Relaxed surfaces of CsAlSiTa8Te8 (P4)

Miller indices refer to the conventional cell with roughly a = 10.5 Å, c = 4.9 Å. A slab's termination, or an adsorbate's site, needn't be the most stable one. Unless it was free, the lattice is the bulk crystal's, which may come from another functional.

A (110) slab (3 Al, 3 Cs, 3 Si, 24 Ta and 24 Te atoms), relaxed in r2SCAN+rVV10 with the first 15 atoms held:
57
Lattice="4.8211 0 0 0 14.6063 0 0 0 38.6118" pbc="T T F"
Ta 0 7.982 17.099
Ta 2.422 6.206 17.265
Te 0.011 10.808 17.473
Te 2.41 3.49 18.152
Ta 2.422 9.344 18.209
Ta 0 5.097 18.628
Cs 4.812 0 19.306
Al 1.213 7.303 19.306
Si 3.624 7.303 19.306
Ta 0 9.51 19.984
Ta 2.422 5.262 20.403
Te 2.41 11.116 20.459
Te 0.011 3.799 21.139
Ta 2.422 8.4 21.347
Ta 0 6.625 21.512
Te 2.41 1.093 8.094
Te 0.012 12.689 8.403
Ta 0.001 0.646 9.64
Ta 2.423 13.46 9.84
Te 0.012 3.49 9.974
Ta 2.423 2.031 10.774
Te 2.41 10.741 10.783
Ta 0 12.368 11.224
Al 1.213 14.593 11.869
Si 3.624 14.592 11.867
Ta 0 2.214 12.521
Cs 4.819 7.344 12.476
Te 2.41 3.827 13.011
Ta 2.421 12.552 12.996
Te 0.011 11.119 13.772
Ta 2.422 1.114 13.909
Ta 4.819 13.941 14.089
Te 0.011 1.855 15.357
Te 2.41 8.461 15.499
Te 2.409 13.491 15.7
Te 0.012 5.456 15.814
Te 0.012 9.15 22.798
Te 2.409 1.115 22.911
Te 2.41 6.145 23.113
Te 0.011 12.751 23.255
Ta 4.819 0.665 24.523
Ta 2.422 13.492 24.703
Te 0.011 3.487 24.84
Ta 2.421 2.054 25.616
Te 2.41 10.779 25.6
Cs 4.819 7.263 26.136
Ta 0 12.392 26.091
Al 1.213 0.014 26.743
Si 3.624 0.014 26.745
Ta 0 2.238 27.387
Te 2.41 3.865 27.828
Ta 2.423 12.576 27.838
Te 0.012 11.116 28.638
Ta 2.423 1.146 28.772
Ta 0.001 13.961 28.972
Te 0.012 1.917 30.209
Te 2.41 13.513 30.518

A (111) slab (3 Al, 3 Cs, 3 Si, 24 Ta and 24 Te atoms), relaxed in r2SCAN+rVV10 with the first 26 atoms held:
57
Lattice="11.398 0 0 2.0392 11.2141 0 0 0 30.4799" pbc="T T F"
Ta 9.168 4.777 12.676
Ta 4.284 5.004 13.199
Al 6.806 5.68 13.315
Te 6.244 9.775 13.322
Ta 8.299 7.809 13.518
Ta 6.9 3.1 13.72
Te 3.118 7.568 13.679
Te 10.735 6.571 14.243
Te 1.856 3.936 14.405
Te 9.482 2.947 14.95
Ta 5.69 7.407 14.928
Ta 4.301 2.706 15.11
Te 6.347 0.732 15.326
Si 5.787 4.829 15.327
Ta 8.306 5.503 15.449
Ta 3.432 5.738 15.952
Te 2.557 0.631 16.237
Cs 12.003 10.017 16.319
Te 8.004 8.182 16.415
Ta 7.129 3.076 16.7
Ta 2.245 3.302 17.223
Al 4.767 3.978 17.339
Te 4.204 8.073 17.345
Ta 6.26 6.107 17.541
Ta 4.861 1.398 17.743
Te 1.079 5.866 17.702
Te 7.583 5.038 7.39
Ta 6.358 6.534 9.28
Te 5.654 9.196 9.254
Ta 8.803 4.778 9.794
Te 3.925 5.608 10.26
Te 11.457 4.914 10.574
Ta 7.65 9.045 11.101
Te 8.361 2.403 11.179
Ta 6.343 4.411 11.161
Si 7.901 6.578 11.207
Ta 10.271 7.139 11.632
Ta 5.514 7.398 11.913
Te 10.146 9.869 11.93
Cs 0.86 1.022 12.228
Te 4.612 2.322 12.189
Te 8.714 4.854 18.258
Te 11.29 2.188 18.467
Ta 3.629 5.699 18.94
Te 7.406 1.252 19.026
Ta 2.365 1.062 19.119
Si 3.751 3.143 19.321
Te 6.364 10.318 19.421
Ta 6.243 3.82 19.48
Ta 1.468 4.016 19.917
Cs 9.498 8.042 20.084
Te 5.889 6.476 20.46
Ta 5.067 1.503 20.694
Te 2.151 6.349 21.337
Al 2.645 2.231 21.493
Ta 4.185 4.386 21.469
Te 6.619 3.202 22.27

A (111) slab (5 Al, 5 Cs, 5 Si, 40 Ta and 40 Te atoms), relaxed in r2SCAN+rVV10 with the first 26 atoms held:
95
Lattice="11.398 0 0 2.0392 11.2141 0 0 0 38.5269" pbc="T T F"
Ta 7.129 3.076 16.7
Ta 2.245 3.302 17.223
Al 4.767 3.978 17.339
Te 4.204 8.073 17.345
Ta 6.26 6.107 17.541
Ta 4.861 1.398 17.743
Te 1.079 5.866 17.702
Te 8.695 4.869 18.266
Te 11.214 2.234 18.428
Te 7.443 1.245 18.973
Ta 3.651 5.706 18.952
Ta 2.262 1.004 19.134
Te 6.347 10.244 19.349
Si 3.748 3.128 19.35
Ta 6.267 3.801 19.472
Ta 1.393 4.036 19.976
Cs 9.963 8.315 20.342
Te 2.557 10.144 20.26
Te 5.965 6.48 20.438
Ta 5.09 1.374 20.723
Ta 11.604 1.601 21.246
Al 2.728 2.277 21.362
Te 2.165 6.372 21.369
Ta 4.22 4.406 21.565
Te 10.438 4.164 21.726
Ta 4.861 10.91 21.767
Te 7.727 5.195 7.379
Ta 6.441 6.612 9.289
Te 5.74 9.274 9.292
Ta 8.872 4.865 9.809
Te 4.004 5.655 10.22
Te 11.511 5.007 10.618
Te 8.404 2.465 11.136
Ta 6.393 4.464 11.17
Si 7.95 6.642 11.238
Ta 7.694 9.113 11.186
Ta 10.321 7.193 11.744
Ta 5.559 7.438 11.93
Te 10.19 9.922 12.024
Te 4.66 2.358 12.177
Cs 0.907 0.993 12.257
Ta 9.161 4.829 12.693
Ta 4.333 5.035 13.186
Al 6.839 5.714 13.344
Te 6.227 9.82 13.388
Te 3.134 7.595 13.587
Ta 8.302 7.805 13.574
Ta 6.932 3.14 13.728
Te 1.881 3.964 14.371
Te 10.774 6.573 14.367
Te 9.515 2.941 14.91
Ta 5.699 7.407 14.925
Ta 4.323 2.717 15.107
Te 6.374 0.734 15.306
Si 5.79 4.835 15.335
Ta 8.305 5.505 15.455
Ta 3.44 5.736 15.947
Te 2.562 0.648 16.217
Cs 12.137 10.145 16.371
Te 8.016 8.195 16.451
Te 6.654 3.164 22.293
Te 9.189 0.497 22.443
Ta 1.602 4.005 22.973
Te 7.442 10.763 23.005
Ta 2.278 10.503 23.181
Si 1.709 1.43 23.374
Te 4.343 8.551 23.39
Ta 4.223 2.111 23.498
Ta 10.739 2.321 24.003
Cs 7.765 6.615 24.142
Te 11.98 8.4 24.374
Te 3.908 4.793 24.462
Ta 5.096 10.904 24.773
Ta 11.635 11.072 25.282
Al 0.697 0.585 25.385
Te 11.487 4.689 25.376
Ta 2.157 2.72 25.6
Te 8.361 2.374 25.763
Ta 2.879 9.237 25.84
Te 4.628 1.482 26.315
Te 9.276 9.929 26.548
Ta 10.937 2.294 26.977
Te 5.416 9.111 27.13
Ta 11.771 8.851 27.208
Si 13.127 10.963 27.386
Ta 2.166 0.457 27.536
Te 2.355 6.925 27.544
Ta 8.783 0.582 27.968
Cs 5.482 4.641 28.126
Te 1.781 3.113 28.512
Ta 3.071 9.348 28.782
Te 9.428 2.936 29.379
Ta 11.498 1.021 29.526
Al 12.032 10.053 29.572
Te 4.578 11.084 30.353

A (121) slab (4 Al, 4 Cs, 4 Si, 32 Ta and 32 Te atoms), relaxed in r2SCAN+rVV10 with the first 43 atoms held:
76
Lattice="11.398 0 0 4.0785 13.5282 0 0 0 32.9926" pbc="T T F"
Ta 4.269 9.846 12.694
Ta 7.966 7.082 12.772
Ta 6.537 11.759 13.191
Ta 9.153 9.785 13.261
Al 6.631 9.175 13.572
Te 3.394 4.886 13.941
Te 3.012 0.969 14.021
Te 11.582 11.164 14.094
Te 3.955 12.27 14.32
Cs 10.793 3.106 14.395
Ta 5.139 7.202 14.399
Ta 9.136 12.548 14.402
Te 10.319 7.48 14.481
Te 2.703 8.6 14.723
Te 7.194 5.267 14.797
Te 6.802 1.336 14.861
Si 7.65 10.585 15.24
Ta 7.747 8.005 15.626
Ta 5.131 9.979 15.557
Ta 6.308 12.668 16.029
Ta 10.005 9.904 16.107
Ta 4.498 1.052 16.526
Ta 11.192 12.607 16.596
Al 8.67 11.996 16.908
Te 5.433 7.708 17.276
Te 9.542 0.458 17.429
Te 5.051 3.79 17.356
Te 1.916 1.563 17.655
Ta 7.097 1.841 17.737
Cs 12.833 5.927 17.73
Ta 7.178 10.024 17.735
Te 12.359 10.302 17.816
Te 9.233 8.088 18.132
Te 4.742 11.421 18.059
Te 8.841 4.157 18.196
Si 9.69 13.407 18.575
Ta 7.171 12.8 18.892
Ta 9.786 10.827 18.962
Ta 4.269 1.961 19.364
Ta 12.044 12.725 19.443
Ta 9.153 1.9 19.931
Ta 6.537 3.873 19.862
Al 6.631 1.289 20.243
Te 6.01 8.145 7.797
Ta 7.121 7.076 10.023
Ta 4.622 8.987 9.969
Te 5.088 11.682 10.564
Te 9.534 8.296 10.656
Te 13.364 9.04 10.721
Te 7.774 4.504 10.777
Ta 7.099 9.716 11.139
Cs 12.688 12.909 11.11
Te 8.833 12.032 11.502
Si 5.549 7.661 11.818
Ta 3.191 7.257 12.412
Ta 5.768 5.288 12.482
Te 7.489 10.519 20.598
Te 11.494 3.339 20.805
Te 7.053 6.568 20.77
Cs 3.844 9.187 20.908
Te 3.987 4.397 21.037
Ta 9.022 4.613 21.115
Ta 9.23 12.836 21.083
Te 14.42 13.193 21.174
Te 2.698 0.692 21.373
Te 11.264 10.858 21.468
Si 7.632 2.675 21.89
Ta 5.126 2.067 22.217
Ta 7.759 0.122 22.277
Ta 6.331 4.66 22.709
Ta 9.907 2.049 22.755
Al 8.728 4.208 23.715
Te 9.567 13.381 23.953
Ta 7.195 2.137 24.308
Te 4.747 3.494 24.688
Te 9.2 0.224 24.765

A (121) slab (6 Al, 6 Cs, 6 Si, 48 Ta and 48 Te atoms), relaxed in r2SCAN+rVV10 with the first 43 atoms held:
114
Lattice="11.398 0 0 4.0785 13.5282 0 0 0 39.6631" pbc="T T F"
Ta 6.308 12.668 16.029
Ta 10.005 9.904 16.107
Ta 4.498 1.052 16.526
Ta 11.192 12.607 16.596
Al 8.67 11.996 16.908
Te 5.433 7.708 17.276
Te 9.542 0.458 17.429
Te 5.051 3.79 17.356
Te 1.916 1.563 17.655
Ta 7.097 1.841 17.737
Cs 12.833 5.927 17.73
Ta 7.178 10.024 17.735
Te 12.359 10.302 17.816
Te 9.233 8.088 18.132
Te 4.742 11.421 18.059
Te 8.841 4.157 18.196
Si 9.69 13.407 18.575
Ta 7.171 12.8 18.892
Ta 9.786 10.827 18.962
Ta 4.269 1.961 19.364
Ta 12.044 12.725 19.443
Ta 9.153 1.9 19.931
Ta 6.537 3.873 19.862
Al 6.631 1.289 20.243
Te 7.473 10.529 20.611
Te 7.091 6.612 20.691
Te 11.582 3.279 20.765
Te 3.955 4.385 20.991
Ta 9.136 4.663 21.072
Cs 3.474 8.749 21.065
Ta 9.217 12.845 21.07
Te 14.398 13.123 21.151
Te 2.703 0.715 21.394
Te 10.88 6.979 21.531
Te 11.272 10.91 21.467
Si 7.65 2.7 21.91
Ta 5.131 2.093 22.227
Ta 7.747 0.12 22.297
Ta 6.308 4.783 22.7
Ta 10.005 2.018 22.778
Ta 8.576 6.695 23.197
Ta 11.192 4.722 23.267
Al 8.67 4.111 23.578
Te 5.829 7.929 7.756
Ta 7.053 7.076 10.013
Ta 4.63 8.946 9.964
Te 5.103 11.648 10.537
Te 9.489 8.269 10.631
Te 7.739 4.511 10.775
Te 13.372 9.082 10.757
Ta 7.094 9.706 11.152
Cs 12.702 12.97 11.186
Te 8.836 12.008 11.51
Si 5.524 7.647 11.847
Ta 5.789 5.274 12.522
Ta 3.15 7.299 12.464
Ta 4.31 9.825 12.697
Ta 7.915 7.095 12.781
Ta 6.535 11.733 13.203
Ta 9.135 9.758 13.262
Te 3.289 4.789 13.582
Al 6.62 9.158 13.597
Te 3.018 0.966 13.982
Te 11.578 11.12 14.108
Te 3.943 12.276 14.274
Ta 5.148 7.226 14.416
Te 10.332 7.428 14.42
Ta 9.131 12.538 14.401
Te 6.793 1.327 14.831
Cs 10.662 2.868 14.771
Te 2.685 8.655 14.801
Te 7.227 5.247 14.86
Si 7.658 10.583 15.247
Ta 5.143 9.986 15.549
Ta 7.756 8.005 15.615
Te 9.513 13.351 23.949
Te 9.076 9.429 24.042
Te 2.195 6.141 24.105
Cs 5.696 11.589 24.226
Te 5.986 7.195 24.331
Ta 7.187 2.131 24.403
Ta 11.141 7.506 24.428
Te 0.977 2.435 24.484
Te 4.744 3.555 24.706
Te 9.248 0.193 24.813
Te 12.823 9.879 24.945
Si 9.681 5.509 25.252
Ta 9.801 2.933 25.628
Ta 7.169 4.896 25.573
Ta 12.048 4.849 26.131
Ta 8.311 7.584 26.059
Ta 13.16 7.601 26.612
Ta 10.521 9.5 26.588
Al 10.671 6.918 26.92
Te 7.504 2.616 27.275
Cs 3.784 1.363 27.543
Te 4.115 9.087 27.509
Te 11.016 12.24 27.532
Ta 9.219 4.932 27.77
Te 3.006 5.362 27.826
Te 7.966 9.995 27.758
Ta 13.003 10.304 27.778
Te 6.752 6.302 28.072
Te 11.285 2.979 28.151
Si 11.658 8.329 28.588
Ta 9.178 7.682 28.915
Ta 11.823 5.782 28.957
Ta 2.567 7.704 29.402
Ta 10.289 10.286 29.411
Al 12.726 9.851 30.397
Te 9.559 5.451 30.64
Ta 11.221 7.732 31.006
Te 8.798 9.103 31.436
Te 1.907 5.924 31.463

A (001) slab (3 Al, 3 Cs, 3 Si, 24 Ta and 24 Te atoms), relaxed in r2SCAN+rVV10 with the first 19 atoms held:
57
Lattice="10.3282 0 0 0 10.3282 0 0 0 29.6416" pbc="T T F"
Al 0 0 13.011
Ta 2.219 0.668 14.22
Te 6.817 1.88 14.208
Ta 9.661 2.219 14.22
Te 1.88 3.512 14.208
Te 8.448 6.817 14.208
Ta 0.668 8.109 14.22
Te 3.512 8.448 14.208
Ta 8.109 9.661 14.22
Si 0 0 15.421
Ta 8.288 1.08 16.619
Te 3.774 1.182 16.63
Ta 1.08 2.04 16.619
Te 9.146 3.774 16.63
Cs 5.164 5.164 16.61
Te 1.182 6.554 16.63
Ta 9.248 8.288 16.619
Te 6.554 9.146 16.63
Ta 2.04 9.248 16.619
Al 0 0 8.048
Te 6.887 1.855 9.357
Te 1.855 3.441 9.357
Te 8.473 6.887 9.357
Te 3.441 8.473 9.357
Ta 2.166 0.637 9.49
Ta 9.691 2.166 9.49
Ta 0.637 8.162 9.49
Ta 8.162 9.691 9.49
Si 0 0 10.617
Cs 5.164 5.164 11.171
Ta 8.296 1.076 11.792
Te 3.771 1.175 11.778
Ta 1.076 2.033 11.792
Te 9.153 3.771 11.778
Te 1.175 6.557 11.778
Ta 9.252 8.296 11.792
Te 6.557 9.153 11.778
Ta 2.033 9.252 11.792
Al 0 0 17.834
Ta 2.172 0.7 19.028
Te 6.737 1.847 19.029
Ta 9.628 2.172 19.028
Te 1.847 3.592 19.029
Te 8.482 6.737 19.029
Ta 0.7 8.156 19.028
Te 3.592 8.482 19.029
Ta 8.156 9.628 19.028
Si 0 0 20.387
Ta 8.237 1.023 21.21
Ta 1.023 2.092 21.21
Cs 5.164 5.164 21.17
Ta 9.305 8.237 21.21
Ta 2.092 9.305 21.21
Te 3.501 1.207 21.982
Te 9.121 3.501 21.982
Te 1.207 6.827 21.982
Te 6.827 9.121 21.982

A (001) slab (5 Al, 5 Cs, 5 Si, 40 Ta and 40 Te atoms), relaxed in r2SCAN+rVV10 with the first 19 atoms held:
95
Lattice="10.3282 0 0 0 10.3282 0 0 0 39.2839" pbc="T T F"
Al 0 0 17.832
Ta 2.219 0.668 19.041
Te 6.817 1.88 19.029
Ta 9.661 2.219 19.041
Te 1.88 3.512 19.029
Te 8.448 6.817 19.029
Ta 0.668 8.109 19.041
Te 3.512 8.448 19.029
Ta 8.109 9.661 19.041
Si 0 0 20.243
Ta 8.288 1.08 21.44
Ta 1.08 2.04 21.44
Cs 5.164 5.164 21.431
Ta 9.248 8.288 21.44
Ta 2.04 9.248 21.44
Te 3.774 1.182 21.452
Te 9.146 3.774 21.452
Te 1.182 6.554 21.452
Te 6.554 9.146 21.452
Al 0 0 8.04
Te 6.892 1.854 9.34
Te 1.854 3.437 9.34
Te 8.474 6.892 9.34
Te 3.437 8.474 9.34
Ta 2.167 0.636 9.484
Ta 9.693 2.167 9.484
Ta 0.636 8.161 9.484
Ta 8.161 9.693 9.484
Si 0 0 10.62
Cs 5.164 5.164 11.143
Ta 8.3 1.073 11.796
Te 3.773 1.176 11.763
Ta 1.073 2.028 11.796
Te 9.152 3.773 11.763
Te 1.176 6.555 11.763
Ta 9.255 8.3 11.796
Te 6.555 9.152 11.763
Ta 2.028 9.255 11.796
Al 0 0 13.025
Ta 2.223 0.669 14.208
Te 6.814 1.884 14.212
Ta 9.659 2.223 14.208
Te 1.884 3.514 14.212
Te 8.444 6.814 14.212
Ta 0.669 8.105 14.208
Te 3.514 8.444 14.212
Ta 8.105 9.659 14.208
Si 0 0 15.427
Cs 5.164 5.164 16.428
Ta 8.285 1.079 16.617
Te 3.773 1.186 16.624
Ta 1.079 2.043 16.617
Te 9.142 3.773 16.624
Te 1.186 6.556 16.624
Ta 9.249 8.285 16.617
Te 6.556 9.142 16.624
Ta 2.043 9.249 16.617
Al 0 0 22.647
Ta 2.207 0.689 23.858
Te 6.801 1.85 23.861
Ta 9.64 2.207 23.858
Te 1.85 3.527 23.861
Te 8.478 6.801 23.861
Ta 0.689 8.121 23.858
Te 3.527 8.478 23.861
Ta 8.121 9.64 23.858
Si 0 0 25.058
Cs 5.164 5.164 25.981
Ta 8.274 1.03 26.278
Te 3.76 1.266 26.286
Ta 1.03 2.055 26.278
Te 9.062 3.76 26.286
Te 1.266 6.568 26.286
Ta 9.298 8.274 26.278
Te 6.568 9.062 26.286
Ta 2.055 9.298 26.278
Al 0 0 27.484
Ta 2.156 0.736 28.679
Te 6.708 1.781 28.687
Ta 9.593 2.156 28.679
Te 1.781 3.621 28.687
Te 8.547 6.708 28.687
Ta 0.736 8.172 28.679
Te 3.621 8.547 28.687
Ta 8.172 9.593 28.679
Si 0 0 30.039
Cs 5.164 5.164 30.719
Ta 8.223 0.995 30.868
Ta 0.995 2.105 30.868
Ta 9.333 8.223 30.868
Ta 2.105 9.333 30.868
Te 3.485 1.253 31.642
Te 9.076 3.485 31.642
Te 1.253 6.843 31.642
Te 6.843 9.076 31.642

A (221) slab (4 Al, 4 Cs, 4 Si, 32 Ta and 32 Te atoms), relaxed in r2SCAN+rVV10 with the first 49 atoms held:
76
Lattice="14.1296 0 0 6.58 12.5039 0 0 0 32.4082" pbc="T T F"
Ta 15.114 1.876 12.52
Cs 14.62 8.827 12.68
Te 12.333 1.056 12.809
Ta 7.519 3.258 12.864
Ta 5.751 0.895 13.226
Te 14.177 4.483 13.221
Ta 9.675 11.988 13.273
Al 3.432 2.072 13.418
Ta 6.76 11.82 13.837
Te 18.66 9.919 14.012
Te 8.406 9.512 14.142
Te 3.388 6.139 14.153
Te 7.279 5.742 14.269
Ta 5.05 3.841 14.444
Si 1.787 1.079 14.873
Ta 2.119 3.664 15.022
Ta 13.608 2.263 15.055
Te 11.762 11.179 15.06
Ta 18.404 12.393 15.431
Te 7.01 2.092 15.486
Cs 11.33 6.841 15.59
Te 15.623 11.573 15.72
Ta 4.229 1.272 15.775
Te 10.887 2.496 16.132
Ta 9.041 11.412 16.136
Ta 6.385 10.001 16.184
Al 0.142 0.085 16.328
Ta 17.6 9.834 16.748
Te 15.37 7.932 16.923
Te 14.227 4.153 17.064
Te 5.116 7.526 17.053
Te 3.989 3.756 17.18
Ta 1.76 1.855 17.355
Si 19.206 11.596 17.784
Ta 12.958 1.677 17.933
Ta 10.318 0.276 17.966
Te 8.472 9.192 17.971
Ta 15.114 10.407 18.342
Te 3.72 0.105 18.396
Cs 8.04 4.855 18.501
Te 12.333 9.587 18.631
Ta 7.519 11.789 18.686
Te 7.597 0.51 19.042
Ta 5.751 9.426 19.047
Ta 17.224 8.015 19.095
Al 17.561 10.603 19.239
Ta 14.309 7.847 19.659
Te 10.937 2.166 19.975
Te 15.955 5.54 19.963
Te 5.626 2.21 7.99
Ta 4.227 3.709 9.719
Te 15.686 3.004 9.828
Te 3.904 6.408 10.105
Ta 6.523 1.633 10.498
Ta 3.52 1.291 11.012
Te 9.12 2.202 10.97
Te 12.013 11.608 11.032
Te 7.909 11.906 11.082
Si 5.217 3.121 11.928
Ta 2.838 4.221 12.144
Ta 5.329 5.566 12.3
Te 14.799 1.774 20.082
Ta 19.164 12.359 20.291
Si 15.904 9.588 20.641
Ta 13.672 10.73 20.825
Ta 16.214 12.169 20.819
Te 5.119 7.173 20.914
Cs 4.323 2.721 21.037
Te 7.034 10.606 21.3
Ta 18.331 9.791 21.587
Ta 16.533 7.512 21.891
Al 14.099 8.509 22.205
Te 7.613 0.127 22.836
Ta 15.832 10.333 23.038
Te 18.009 12.222 23.004
Te 17.772 8.611 24.144

A (221) slab (6 Al, 6 Cs, 6 Si, 48 Ta and 48 Te atoms), relaxed in r2SCAN+rVV10 with the first 51 atoms held:
114
Lattice="14.1296 0 0 6.58 12.5039 0 0 0 38.2299" pbc="T T F"
Ta 18.404 12.393 15.431
Te 7.01 2.092 15.486
Cs 11.33 6.841 15.59
Te 15.623 11.573 15.72
Ta 4.229 1.272 15.775
Te 10.887 2.496 16.132
Ta 9.041 11.412 16.136
Ta 6.385 10.001 16.184
Al 0.142 0.085 16.328
Ta 17.6 9.834 16.748
Te 15.37 7.932 16.923
Te 14.227 4.153 17.064
Te 5.116 7.526 17.053
Te 3.989 3.756 17.18
Ta 1.76 1.855 17.355
Si 19.206 11.596 17.784
Ta 12.958 1.677 17.933
Ta 10.318 0.276 17.966
Te 8.472 9.192 17.971
Ta 15.114 10.407 18.342
Te 3.72 0.105 18.396
Cs 8.04 4.855 18.501
Te 12.333 9.587 18.631
Ta 7.519 11.789 18.686
Te 7.597 0.51 19.042
Ta 5.751 9.426 19.047
Ta 17.224 8.015 19.095
Al 17.561 10.603 19.239
Ta 14.309 7.847 19.659
Te 12.08 5.946 19.833
Te 10.937 2.166 19.975
Te 15.955 5.54 19.963
Te 14.829 1.77 20.09
Ta 19.179 12.372 20.265
Si 15.916 9.61 20.695
Ta 16.248 12.195 20.844
Te 5.182 7.206 20.882
Ta 13.608 10.794 20.877
Ta 11.824 8.421 21.253
Te 7.01 10.623 21.307
Cs 4.75 2.868 21.412
Te 9.043 7.601 21.542
Ta 18.358 9.803 21.596
Ta 13.934 6.029 22.005
Ta 16.59 7.439 21.958
Te 10.887 11.027 21.953
Al 14.271 8.617 22.15
Ta 11.019 5.861 22.569
Te 8.79 3.96 22.744
Te 7.647 0.18 22.886
Te 12.665 3.553 22.874
Te 5.77 2.415 7.875
Ta 4.22 3.708 9.671
Te 15.657 3.044 9.784
Te 3.915 6.416 10.037
Ta 6.179 1.478 10.381
Ta 3.411 1.304 11.01
Te 11.668 11.504 11.066
Te 7.82 11.918 11.115
Te 8.51 1.02 11.803
Si 5.145 3.135 11.881
Ta 2.782 4.215 12.146
Ta 5.23 5.588 12.273
Ta 15.114 1.884 12.533
Te 12.318 1.084 12.804
Cs 15.109 9.379 12.752
Ta 7.348 3.176 13.009
Ta 5.701 0.924 13.189
Te 14.178 4.513 13.173
Ta 9.673 12.009 13.291
Al 3.424 2.084 13.443
Te 7.483 5.793 13.847
Ta 6.754 11.83 13.835
Te 18.695 9.911 14.009
Te 8.408 9.513 14.109
Te 3.335 6.171 14.174
Ta 5.013 3.83 14.429
Si 1.777 1.081 14.884
Ta 2.105 3.664 15.007
Te 11.794 11.181 15.015
Ta 13.599 2.259 15.052
Te 18.112 12.289 23.002
Ta 15.886 10.383 23.176
Si 12.628 7.634 23.608
Ta 12.95 10.215 23.749
Te 16.018 5.213 23.797
Ta 10.309 8.821 23.792
Cs 1.163 0.779 23.904
Ta 8.549 6.411 24.157
Te 17.848 8.604 24.217
Te 5.808 5.493 24.508
Ta 15.062 7.823 24.518
Ta 10.666 4.058 24.937
Ta 13.301 5.459 24.883
Te 7.545 8.979 24.854
Al 10.989 6.646 25.052
Ta 7.866 3.887 25.512
Te 10.939 10.75 25.802
Te 9.407 1.61 25.907
Te 14.802 10.318 25.9
Ta 12.583 8.417 26.111
Si 9.36 5.661 26.494
Ta 7.103 6.773 26.644
Ta 9.639 8.225 26.631
Te 12.702 3.245 26.769
Cs 18.487 11.216 26.847
Te 14.584 6.66 27.132
Ta 11.767 5.872 27.42
Ta 10.037 3.609 27.789
Al 7.585 4.584 28.07
Te 7.598 8.688 28.652
Te 11.443 8.324 28.819
Ta 9.292 6.447 28.889
Te 11.227 4.737 30.031
